Relaxed surfaces of LaPt5Ge2 (I4/mmm)

Miller indices refer to the conventional cell with roughly a = 4.2 Å, c = 15.2 Å. A slab's termination, or an adsorbate's site, needn't be the most stable one. Unless it was free, the lattice is the bulk crystal's, which may come from another functional.

A (001) slab (4 Ge, 2 La and 10 Pt atoms), relaxed in RPBE:
16
Lattice="4.3741 0 0 0 4.3741 0 0 0 30.4892" pbc="T T F"
Ge 0 0 8.044
Pt 2.187 0 9.341
Pt 0 2.187 9.341
La 2.187 2.187 11.442
Pt 0 0 11.496
Pt 2.187 0 13.693
Pt 0 2.187 13.693
Ge 0 0 15.15
Ge 2.187 2.187 15.339
Pt 2.187 0 16.796
Pt 0 2.187 16.796
La 0 0 19.047
Pt 2.187 2.187 18.993
Pt 2.187 0 21.149
Pt 0 2.187 21.149
Ge 2.187 2.187 22.445

A (001) slab with CO added as an adsorbate (1 C, 8 Ge, 4 La, 1 O and 20 Pt atoms), relaxed in RPBE with the first 16 atoms held:
34
Lattice="4.3741 4.3741 0 -4.3741 4.3741 0 0 0 30.4892" pbc="T T F"
Ge 0 0 6.794
Ge 0 4.374 6.794
Pt 0 2.187 8.091
Pt -2.187 4.374 8.091
Pt 2.187 4.374 8.091
Pt 0 6.561 8.091
Pt 0 0 10.246
La -2.187 2.187 10.192
La 2.187 2.187 10.192
Pt 0 4.374 10.246
Pt 0 2.187 12.443
Pt -2.187 4.374 12.443
Pt 2.187 4.374 12.443
Pt 0 6.561 12.443
Ge 0 0 13.9
Ge 0 4.374 13.9
Ge -2.187 2.187 14.105
Ge 2.187 2.187 14.106
Pt 0 2.188 15.555
Pt -2.187 4.374 15.555
Pt 2.187 4.375 15.555
Pt 0 6.562 15.555
La 0 0.001 17.805
Pt -2.187 2.188 17.759
Pt 2.187 2.188 17.758
La 0 4.375 17.805
Pt 0.001 2.188 19.915
Pt -2.187 4.377 19.916
Pt 2.187 4.374 19.915
Pt -0.001 6.562 19.915
Ge -2.187 2.189 21.208
Ge 2.187 2.189 21.216
O 2.187 5.043 25.375
C 2.187 3.906 25.46

A (001) slab with CO added as an adsorbate (1 C, 8 Ge, 4 La, 1 O and 20 Pt atoms), relaxed in RPBE with the first 16 atoms held:
34
Lattice="4.3741 4.3741 0 -4.3741 4.3741 0 0 0 30.4892" pbc="T T F"
Ge 0 0 6.794
Ge 0 4.374 6.794
Pt 0 2.187 8.091
Pt -2.187 4.374 8.091
Pt 2.187 4.374 8.091
Pt 0 6.561 8.091
Pt 0 0 10.246
La -2.187 2.187 10.192
La 2.187 2.187 10.192
Pt 0 4.374 10.246
Pt 0 2.187 12.443
Pt -2.187 4.374 12.443
Pt 2.187 4.374 12.443
Pt 0 6.561 12.443
Ge 0 0 13.9
Ge 0 4.374 13.9
Ge -2.187 2.187 14.107
Ge 2.187 2.187 14.102
Pt 0.001 2.187 15.554
Pt -2.187 4.375 15.554
Pt 2.187 4.373 15.554
Pt -0.001 6.561 15.554
La 0 0 17.804
Pt -2.187 2.187 17.755
Pt 2.187 2.187 17.76
La 0 4.374 17.804
Pt -0.008 2.187 19.914
Pt -2.187 4.367 19.914
Pt 2.187 4.382 19.914
Pt 0.008 6.561 19.914
Ge -2.187 2.187 21.227
Ge 2.187 2.187 21.192
C 2.187 2.187 25.767
O 2.187 2.187 26.907

A (001) slab (8 Ge, 4 La and 20 Pt atoms), relaxed in RPBE with the first 16 atoms held:
32
Lattice="4.3741 4.3741 0 -4.3741 4.3741 0 0 0 30.4892" pbc="T T F"
Ge 0 0 6.794
Ge 0 4.374 6.794
Pt 0 2.187 8.091
Pt -2.187 4.374 8.091
Pt 2.187 4.374 8.091
Pt 0 6.561 8.091
Pt 0 0 10.246
La -2.187 2.187 10.192
La 2.187 2.187 10.192
Pt 0 4.374 10.246
Pt 0 2.187 12.443
Pt -2.187 4.374 12.443
Pt 2.187 4.374 12.443
Pt 0 6.561 12.443
Ge 0 0 13.9
Ge 0 4.374 13.9
Ge -2.187 2.187 14.105
Ge 2.187 2.187 14.106
Pt 0 2.188 15.555
Pt -2.187 4.374 15.555
Pt 2.187 4.375 15.555
Pt 0 6.562 15.555
La 0 0.001 17.805
Pt -2.187 2.188 17.759
Pt 2.187 2.188 17.758
La 0 4.375 17.805
Pt 0.001 2.188 19.915
Pt -2.187 4.377 19.916
Pt 2.187 4.374 19.915
Pt -0.001 6.562 19.915
Ge -2.187 2.189 21.208
Ge 2.187 2.189 21.216
